Relaxed structures: Fm-3m Pd(110) on R-3c NdAlO3(10-14)

4 cells of Pd(110) on 1 of NdAlO3(10-14), with [1-10] along [1-210]; the film is strained by −3.5% and −3.9% in the plane and +5.3% along its normal. The learned potential PET-MAD placed the film on the substrate, for up to three pairs of terminations. DFT then relaxed up to 6 Å on each side of the interface, with the rest of the substrate held and the rest of the film rigid, and the same atoms of each slab alone.

The interface (Al14Nd14O42Pd36), relaxed in r2SCAN+rVV10:
106
Lattice="5.3164 0 0 0 7.4902 0 0 0 44.8" pbc="T T F"
O 1.67 3.624 6.732
O 3.642 7.37 6.734
O 0.041 1.733 7.7
Nd 2.65 1.732 7.694
Nd 2.665 5.48 7.694
O 5.276 5.481 7.698
Al 0.21 3.614 7.83
Al 5.105 7.358 7.832
O 3.891 3.571 8.861
O 1.423 7.316 8.865
O 1.191 3.666 9.34
O 4.122 7.412 9.342
O 2.555 1.747 10.437
Al 2.665 3.62 10.44
O 2.762 5.492 10.438
Al 2.65 7.365 10.442
Nd 0.009 1.739 10.453
Nd 5.306 5.484 10.453
O 4.111 3.519 11.651
O 1.205 7.264 11.653
O 1.453 3.739 11.932
O 3.863 7.484 11.932
O 0.251 1.759 13.128
Nd 2.658 1.759 13.128
Al 0 3.631 13.128
Nd 2.658 5.504 13.128
O 5.066 5.504 13.128
Al 0 7.376 13.128
O 3.862 3.468 14.323
O 1.454 7.213 14.323
O 4.113 0.079 14.572
O 1.204 3.824 14.572
Nd 0 1.787 15.766
O 2.408 1.787 15.766
Al 2.658 3.66 15.766
Nd 0 5.532 15.766
O 2.909 5.532 15.766
Al 2.658 7.405 15.766
O 4.113 3.496 16.961
O 1.204 7.241 16.961
O 3.862 0.107 17.209
O 1.454 3.852 17.209
O 0.251 1.816 18.404
Nd 2.658 1.816 18.404
Al 0 3.688 18.404
Nd 2.658 5.561 18.404
O 5.066 5.561 18.404
Al 0 7.433 18.404
O 3.816 3.56 19.554
O 1.5 7.305 19.554
O 4.148 0.092 19.909
O 1.168 3.837 19.909
Nd 0.021 1.853 21.037
Nd 5.295 5.597 21.037
O 2.494 1.842 21.076
Al 2.672 3.712 21.062
O 2.822 5.587 21.076
Al 2.644 7.457 21.062
O 4.197 3.638 22.114
O 1.119 7.383 22.114
O 3.781 0.061 22.659
O 1.533 3.806 22.658
O 0.105 1.859 23.632
Al 5.229 3.723 23.618
O 5.21 5.605 23.632
Al 0.086 7.468 23.617
Nd 2.623 1.861 23.757
Nd 2.691 5.606 23.758
O 3.725 3.688 24.644
O 1.588 7.433 24.645
Pd 4.004 0.066 26.417
Pd 1.289 3.81 26.417
Pd 1.325 0.068 26.625
Pd 3.968 3.812 26.625
Pd 2.646 1.938 27.914
Pd 5.302 1.935 27.918
Pd 2.644 5.683 27.913
Pd 5.304 5.681 27.918
Pd 1.313 0.065 29.347
Pd 3.974 3.811 29.346
Pd 3.97 0.062 29.362
Pd 1.317 3.808 29.362
Pd 2.643 1.937 30.809
Pd 5.3 1.937 30.804
Pd 2.642 5.682 30.809
Pd 5.301 5.682 30.804
Pd 1.313 0.064 32.252
Pd 3.971 0.064 32.252
Pd 1.313 3.809 32.252
Pd 3.971 3.809 32.252
Pd 2.642 1.937 33.681
Pd 5.301 1.937 33.681
Pd 2.642 5.682 33.681
Pd 5.301 5.682 33.681
Pd 1.317 0.066 35.134
Pd 3.975 0.066 35.134
Pd 1.317 3.811 35.134
Pd 3.975 3.811 35.134
Pd 2.646 1.938 36.603
Pd 5.304 1.938 36.603
Pd 2.646 5.683 36.603
Pd 5.304 5.683 36.603
Pd 1.319 0.065 37.991
Pd 3.977 0.065 37.991
Pd 1.319 3.81 37.991
Pd 3.977 3.81 37.991

The strained slab of Fm-3m Pd(110) alone (Pd36), relaxed in r2SCAN+rVV10:
36
Lattice="5.3164 0 0 0 7.4902 0 0 0 25.6" pbc="T T F"
Pd 1.315 0.046 7.064
Pd 3.973 0.046 7.064
Pd 1.315 3.791 7.064
Pd 3.973 3.791 7.064
Pd 2.642 1.919 8.452
Pd 5.3 1.919 8.452
Pd 2.642 5.664 8.452
Pd 5.3 5.664 8.452
Pd 1.311 0.046 9.906
Pd 3.97 0.046 9.906
Pd 1.311 3.791 9.906
Pd 3.97 3.791 9.906
Pd 2.639 1.918 11.363
Pd 5.297 1.918 11.363
Pd 2.639 5.663 11.363
Pd 5.297 5.663 11.363
Pd 1.31 0.046 12.802
Pd 3.968 0.046 12.802
Pd 1.31 3.791 12.802
Pd 3.968 3.791 12.802
Pd 2.639 1.919 14.232
Pd 5.298 1.919 14.232
Pd 2.639 5.664 14.232
Pd 5.298 5.664 14.232
Pd 1.314 0.047 15.685
Pd 3.972 0.047 15.685
Pd 1.314 3.792 15.685
Pd 3.972 3.792 15.685
Pd 2.643 1.919 17.154
Pd 5.301 1.919 17.154
Pd 2.643 5.665 17.154
Pd 5.301 5.665 17.154
Pd 1.316 0.047 18.542
Pd 3.974 0.047 18.542
Pd 1.316 3.792 18.542
Pd 3.974 3.792 18.542
